Relaxed surfaces of ScMgAlZnS5 (P21/m)

Miller indices refer to the conventional cell with roughly a = 6.4 Å, b = 3.7 Å, c = 15.1 Å, beta = 90.2°. A slab's termination, or an adsorbate's site, needn't be the most stable one. Unless it was free, the lattice is the bulk crystal's, which may come from another functional.

A (001) slab (2 Al, 2 Mg, 10 S, 2 Sc and 2 Zn atoms), relaxed in r2SCAN+rVV10:
18
Lattice="3.721 0 0 0 6.4564 0 0 0 27.0105" pbc="T T F"
S 2.791 2.628 7.439
S 0.93 5.94 7.558
Zn 0.93 3.696 8.235
Al 2.791 0.573 8.29
S 2.791 0.551 10.593
S 0.93 3.74 10.629
Mg 0.93 5.913 11.825
Sc 2.791 2.695 11.907
S 0.93 1.616 13.499
S 2.791 4.84 13.511
Sc 0.93 3.762 15.103
Mg 2.791 0.544 15.185
S 2.791 2.716 16.382
S 0.93 5.905 16.417
Al 0.93 5.884 18.721
Zn 2.791 2.76 18.775
S 2.791 0.517 19.452
S 0.93 3.828 19.572
